Relaxed structures from a DFT study of AlH2(CH3) adsorbed on Al-terminated γ-TiAl(110)

They can include metastable forms and reference structures, such as a clean host or a free molecule. Learned potentials proposed many of the starting structures, and made any amorphous part.

A slab (Al49CH5Ti36), relaxed in rev-vdW-DF2 with the first 48 atoms held:
91
Lattice="12.1905 0 0 -4.0635 11.2331 0 0 0 25" pbc="T T F"
Al 0 1.404 6
Al 4.064 1.404 6
Al 8.127 1.404 6
Al 0 4.212 6
Al 4.064 4.212 6
Al 8.127 4.212 6
Al 0 7.021 6
Al 4.064 7.021 6
Al 8.127 7.021 6
Al 0 9.829 6
Al 4.064 9.829 6
Al 8.127 9.829 6
Ti 2.032 0 7.404
Ti 6.095 0 7.404
Ti 10.159 0 7.404
Ti 2.032 2.808 7.404
Ti 6.095 2.808 7.404
Ti 10.159 2.808 7.404
Ti -2.032 5.617 7.404
Ti 2.032 5.617 7.404
Ti 6.095 5.617 7.404
Ti -2.032 8.425 7.404
Ti 2.032 8.425 7.404
Ti 6.095 8.425 7.404
Al 0 1.404 8.808
Al 4.064 1.404 8.808
Al 8.127 1.404 8.808
Al 0 4.212 8.808
Al 4.064 4.212 8.808
Al 8.127 4.212 8.808
Al 0 7.021 8.808
Al 4.064 7.021 8.808
Al 8.127 7.021 8.808
Al 0 9.829 8.808
Al 4.064 9.829 8.808
Al 8.127 9.829 8.808
Ti 2.032 0 10.212
Ti 6.095 0 10.212
Ti 10.159 0 10.212
Ti 2.032 2.808 10.212
Ti 6.095 2.808 10.212
Ti 10.159 2.808 10.212
Ti -2.032 5.617 10.212
Ti 2.032 5.617 10.212
Ti 6.095 5.617 10.212
Ti -2.032 8.425 10.212
Ti 2.032 8.425 10.212
Ti 6.095 8.425 10.212
Al 0.002 1.405 11.638
Al 4.068 1.405 11.64
Al 8.124 1.4 11.637
Al -0.001 4.209 11.635
Al 4.065 4.215 11.632
Al 8.127 4.21 11.635
Al 0 7.018 11.632
Al 4.065 7.024 11.634
Al 8.127 7.023 11.636
Al 0.005 9.829 11.639
Al 4.061 9.832 11.637
Al 8.129 9.827 11.638
Ti 2.029 0 13.05
Ti 6.105 2.806 13.04
Ti 2.031 5.619 13.034
Ti 6.102 5.613 13.042
Ti 10.152 5.617 13.042
Ti 2.041 8.427 13.037
Ti 6.073 0.001 13.084
Ti 10.167 -0.001 13.059
Ti 2.04 2.809 13.061
Ti 10.154 2.804 13.055
Ti -2.022 8.424 13.062
Ti 6.088 8.429 13.056
Al 0.013 1.405 14.376
Al 8.132 1.401 14.363
Al 0.002 4.211 14.358
Al 4.065 4.228 14.353
Al 8.127 4.211 14.369
Al 0.002 7.004 14.353
Al 4.063 7.022 14.366
Al 8.129 7.023 14.361
Al 4.065 9.829 14.363
Al 8.139 9.829 14.375
Al 3.976 1.451 14.504
Al -0.087 9.783 14.504
Al 5.715 0 15.862
H 4.421 1.219 16.164
H 0.359 10.013 16.164
C 6.772 0.002 17.529
H 7.414 0.895 17.593
H 3.364 10.351 17.588
H 2.045 11.229 18.406

A slab (Al49CH5Ti36), relaxed in rev-vdW-DF2 with the first 48 atoms held:
91
Lattice="12.1905 0 0 -4.0635 11.2331 0 0 0 25" pbc="T T F"
Al 0 1.404 6
Al 4.064 1.404 6
Al 8.127 1.404 6
Al 0 4.212 6
Al 4.064 4.212 6
Al 8.127 4.212 6
Al 0 7.021 6
Al 4.064 7.021 6
Al 8.127 7.021 6
Al 0 9.829 6
Al 4.064 9.829 6
Al 8.127 9.829 6
Ti 2.032 0 7.404
Ti 6.095 0 7.404
Ti 10.159 0 7.404
Ti 2.032 2.808 7.404
Ti 6.095 2.808 7.404
Ti 10.159 2.808 7.404
Ti -2.032 5.617 7.404
Ti 2.032 5.617 7.404
Ti 6.095 5.617 7.404
Ti -2.032 8.425 7.404
Ti 2.032 8.425 7.404
Ti 6.095 8.425 7.404
Al 0 1.404 8.808
Al 4.064 1.404 8.808
Al 8.127 1.404 8.808
Al 0 4.212 8.808
Al 4.064 4.212 8.808
Al 8.127 4.212 8.808
Al 0 7.021 8.808
Al 4.064 7.021 8.808
Al 8.127 7.021 8.808
Al 0 9.829 8.808
Al 4.064 9.829 8.808
Al 8.127 9.829 8.808
Ti 2.032 0 10.212
Ti 6.095 0 10.212
Ti 10.159 0 10.212
Ti 2.032 2.808 10.212
Ti 6.095 2.808 10.212
Ti 10.159 2.808 10.212
Ti -2.032 5.617 10.212
Ti 2.032 5.617 10.212
Ti 6.095 5.617 10.212
Ti -2.032 8.425 10.212
Ti 2.032 8.425 10.212
Ti 6.095 8.425 10.212
Al 0.005 1.42 11.632
Al 4.062 1.407 11.638
Al 8.122 1.381 11.628
Al 0.009 4.222 11.645
Al 4.058 4.23 11.648
Al 8.116 4.186 11.608
Al 8.135 7.018 11.603
Al 0.004 9.822 11.638
Al 8.14 9.848 11.612
Al -0.006 7.021 11.654
Al 4.059 7.029 11.653
Al 4.058 9.802 11.652
Ti 2.016 0.036 13.047
Ti 6.102 2.789 13.036
Ti 10.124 2.786 13.029
Ti 6.161 5.612 13.021
Ti 10.083 5.565 13.002
Ti -2.065 8.435 13.019
Ti 6.201 8.434 13.018
Ti 2.035 11.206 13.025
Ti 6.117 11.227 13.032
Ti 2.047 2.845 13.064
Ti 2.016 5.667 13.144
Ti 1.972 8.401 13.244
Al -0.046 4.201 14.344
Al 4.253 7.025 14.33
Al -0.108 9.846 14.348
Al 4.141 9.812 14.341
Al -0.008 1.431 14.358
Al 4.079 1.407 14.363
Al 8.12 1.362 14.36
Al 4.104 4.239 14.368
Al 8.119 4.177 14.362
Al 8.158 7.011 14.364
Al 8.148 9.851 14.359
Al -0.368 6.936 14.516
H 1.454 8.846 14.993
Al 1.904 7.107 15.689
H 0.139 7.111 16.135
C 2.606 7.058 17.53
H 3.705 7.058 17.573
H 2.246 6.154 18.046
H 2.244 7.932 18.096

A slab (Al49CH5Ti36), relaxed in rev-vdW-DF2 with the first 48 atoms held:
91
Lattice="12.1905 0 0 -4.0635 11.2331 0 0 0 25" pbc="T T F"
Al 0 1.404 6
Al 4.064 1.404 6
Al 8.127 1.404 6
Al 0 4.212 6
Al 4.064 4.212 6
Al 8.127 4.212 6
Al 0 7.021 6
Al 4.064 7.021 6
Al 8.127 7.021 6
Al 0 9.829 6
Al 4.064 9.829 6
Al 8.127 9.829 6
Ti 2.032 0 7.404
Ti 6.095 0 7.404
Ti 10.159 0 7.404
Ti 2.032 2.808 7.404
Ti 6.095 2.808 7.404
Ti 10.159 2.808 7.404
Ti -2.032 5.617 7.404
Ti 2.032 5.617 7.404
Ti 6.095 5.617 7.404
Ti -2.032 8.425 7.404
Ti 2.032 8.425 7.404
Ti 6.095 8.425 7.404
Al 0 1.404 8.808
Al 4.064 1.404 8.808
Al 8.127 1.404 8.808
Al 0 4.212 8.808
Al 4.064 4.212 8.808
Al 8.127 4.212 8.808
Al 0 7.021 8.808
Al 4.064 7.021 8.808
Al 8.127 7.021 8.808
Al 0 9.829 8.808
Al 4.064 9.829 8.808
Al 8.127 9.829 8.808
Ti 2.032 0 10.212
Ti 6.095 0 10.212
Ti 10.159 0 10.212
Ti 2.032 2.808 10.212
Ti 6.095 2.808 10.212
Ti 10.159 2.808 10.212
Ti -2.032 5.617 10.212
Ti 2.032 5.617 10.212
Ti 6.095 5.617 10.212
Ti -2.032 8.425 10.212
Ti 2.032 8.425 10.212
Ti 6.095 8.425 10.212
Al 0.001 1.407 11.635
Al 4.063 1.406 11.635
Al 8.126 1.402 11.632
Al -0.002 4.211 11.638
Al 4.067 4.216 11.637
Al 8.123 4.211 11.639
Al -0.002 7.023 11.638
Al 4.067 7.017 11.637
Al 8.122 7.021 11.639
Al 0 9.826 11.636
Al 4.062 9.825 11.634
Al 8.128 9.832 11.632
Ti 2.038 0 13.042
Ti 6.089 0.003 13.042
Ti 6.086 2.811 13.041
Ti -2.028 5.617 13.05
Ti 6.086 8.423 13.037
Ti 6.096 11.23 13.034
Ti 2.036 2.813 13.055
Ti 10.152 2.807 13.06
Ti 2.023 5.617 13.059
Ti 6.118 5.615 13.084
Ti -2.042 8.425 13.062
Ti 2.039 8.42 13.056
Al -0.002 1.405 14.358
Al 4.063 1.406 14.369
Al 8.126 1.389 14.353
Al -0.013 4.212 14.376
Al 4.059 4.216 14.363
Al -0.012 7.02 14.375
Al 4.062 7.02 14.364
Al -0.002 9.826 14.361
Al 4.064 9.827 14.366
Al 8.125 9.845 14.353
Al 8.217 4.165 14.505
Al 8.215 7.066 14.505
Al 6.476 5.613 15.862
H 7.771 4.395 16.165
H 7.767 6.836 16.164
C 5.419 5.614 17.53
H 4.743 4.745 17.578
H 4.8 6.522 17.608
H 6.085 5.579 18.405

A slab (Al49CH5Ti36), relaxed in rev-vdW-DF2 with the first 48 atoms held:
91
Lattice="12.1905 0 0 -4.0635 11.2331 0 0 0 25" pbc="T T F"
Al 0 1.404 6
Al 4.064 1.404 6
Al 8.127 1.404 6
Al 0 4.212 6
Al 4.064 4.212 6
Al 8.127 4.212 6
Al 0 7.021 6
Al 4.064 7.021 6
Al 8.127 7.021 6
Al 0 9.829 6
Al 4.064 9.829 6
Al 8.127 9.829 6
Ti 2.032 0 7.404
Ti 6.095 0 7.404
Ti 10.159 0 7.404
Ti 2.032 2.808 7.404
Ti 6.095 2.808 7.404
Ti 10.159 2.808 7.404
Ti -2.032 5.617 7.404
Ti 2.032 5.617 7.404
Ti 6.095 5.617 7.404
Ti -2.032 8.425 7.404
Ti 2.032 8.425 7.404
Ti 6.095 8.425 7.404
Al 0 1.404 8.808
Al 4.064 1.404 8.808
Al 8.127 1.404 8.808
Al 0 4.212 8.808
Al 4.064 4.212 8.808
Al 8.127 4.212 8.808
Al 0 7.021 8.808
Al 4.064 7.021 8.808
Al 8.127 7.021 8.808
Al 0 9.829 8.808
Al 4.064 9.829 8.808
Al 8.127 9.829 8.808
Ti 2.032 0 10.212
Ti 6.095 0 10.212
Ti 10.159 0 10.212
Ti 2.032 2.808 10.212
Ti 6.095 2.808 10.212
Ti 10.159 2.808 10.212
Ti -2.032 5.617 10.212
Ti 2.032 5.617 10.212
Ti 6.095 5.617 10.212
Ti -2.032 8.425 10.212
Ti 2.032 8.425 10.212
Ti 6.095 8.425 10.212
Al -0.001 1.389 11.649
Al 4.066 1.407 11.627
Al 8.126 1.406 11.628
Al -0.005 4.203 11.634
Al 4.066 4.215 11.633
Al 8.131 4.217 11.632
Al -0.002 7.02 11.632
Al 4.064 7.02 11.632
Al 8.129 7.036 11.639
Al 0.005 9.822 11.636
Al 4.057 9.822 11.637
Al 8.128 9.84 11.658
Ti 2.027 2.799 13.046
Ti 6.101 2.815 13.028
Ti 10.158 2.796 13.047
Ti 2.023 5.602 13.021
Ti 6.115 5.631 13.045
Ti 10.149 5.624 13.045
Ti 2.03 11.227 13.006
Ti -2.015 8.446 13.075
Ti 2.03 8.412 13.058
Ti 6.08 8.445 13.075
Ti -1.964 11.225 13.095
Ti 6.03 11.224 13.096
Al -0.012 7.009 14.34
Al 4.071 7.007 14.338
Al -0.001 1.385 14.362
Al 4.091 1.43 14.362
Al 8.102 1.423 14.361
Al -0.006 4.208 14.359
Al 4.07 4.225 14.351
Al 8.127 4.219 14.356
Al 8.131 7.041 14.37
Al 8.129 9.844 14.383
Al -0.022 9.849 14.559
Al 4.085 9.845 14.558
Al 2.031 8.746 15.855
H 0.634 9.82 16.187
H 3.428 9.82 16.185
H 2.903 6.891 17.435
C 2.028 7.562 17.436
H 1.128 6.926 17.456
H 2.051 8.149 18.367

A slab (Al49CH5Ti36), relaxed in rev-vdW-DF2 with the first 48 atoms held:
91
Lattice="12.1905 0 0 -4.0635 11.2331 0 0 0 25" pbc="T T F"
Al 0 1.404 6
Al 4.064 1.404 6
Al 8.127 1.404 6
Al 0 4.212 6
Al 4.064 4.212 6
Al 8.127 4.212 6
Al 0 7.021 6
Al 4.064 7.021 6
Al 8.127 7.021 6
Al 0 9.829 6
Al 4.064 9.829 6
Al 8.127 9.829 6
Ti 2.032 0 7.404
Ti 6.095 0 7.404
Ti 10.159 0 7.404
Ti 2.032 2.808 7.404
Ti 6.095 2.808 7.404
Ti 10.159 2.808 7.404
Ti -2.032 5.617 7.404
Ti 2.032 5.617 7.404
Ti 6.095 5.617 7.404
Ti -2.032 8.425 7.404
Ti 2.032 8.425 7.404
Ti 6.095 8.425 7.404
Al 0 1.404 8.808
Al 4.064 1.404 8.808
Al 8.127 1.404 8.808
Al 0 4.212 8.808
Al 4.064 4.212 8.808
Al 8.127 4.212 8.808
Al 0 7.021 8.808
Al 4.064 7.021 8.808
Al 8.127 7.021 8.808
Al 0 9.829 8.808
Al 4.064 9.829 8.808
Al 8.127 9.829 8.808
Ti 2.032 0 10.212
Ti 6.095 0 10.212
Ti 10.159 0 10.212
Ti 2.032 2.808 10.212
Ti 6.095 2.808 10.212
Ti 10.159 2.808 10.212
Ti -2.032 5.617 10.212
Ti 2.032 5.617 10.212
Ti 6.095 5.617 10.212
Ti -2.032 8.425 10.212
Ti 2.032 8.425 10.212
Ti 6.095 8.425 10.212
Al 0.011 1.43 11.608
Al 4.069 1.387 11.648
Al 8.118 1.394 11.645
Al 0.005 4.235 11.628
Al 4.065 4.209 11.638
Al 8.122 4.196 11.632
Al 4.06 7.028 11.638
Al 8.114 7.002 11.612
Al 8.119 9.832 11.603
Al 0.005 7.048 11.652
Al 0.005 9.82 11.653
Al 4.07 9.829 11.654
Ti 1.966 0.004 13.021
Ti 10.234 0.051 13.002
Ti 2.025 2.827 13.036
Ti 10.194 2.83 13.029
Ti 2.028 5.643 13.025
Ti 6.112 5.58 13.047
Ti 10.137 5.623 13.032
Ti -2.137 8.416 13.018
Ti 6.128 8.415 13.019
Ti 6.08 2.772 13.064
Ti 2.047 11.182 13.145
Ti 2.091 8.448 13.243
Al 8.173 1.415 14.344
Al -0.078 7.037 14.341
Al 4.173 7.003 14.348
Al -0.19 9.824 14.33
Al 0.008 1.44 14.362
Al 4.023 1.378 14.368
Al 4.048 4.21 14.363
Al 8.135 4.185 14.358
Al 0.007 4.255 14.36
Al 8.107 6.999 14.359
Al 8.096 9.839 14.364
Al 4.431 9.913 14.516
H 2.609 8.001 14.992
Al 2.159 9.737 15.689
H 3.924 9.738 16.135
C 1.457 9.777 17.531
H 0.358 9.772 17.574
H 1.813 10.681 18.05
H 1.823 8.903 18.093
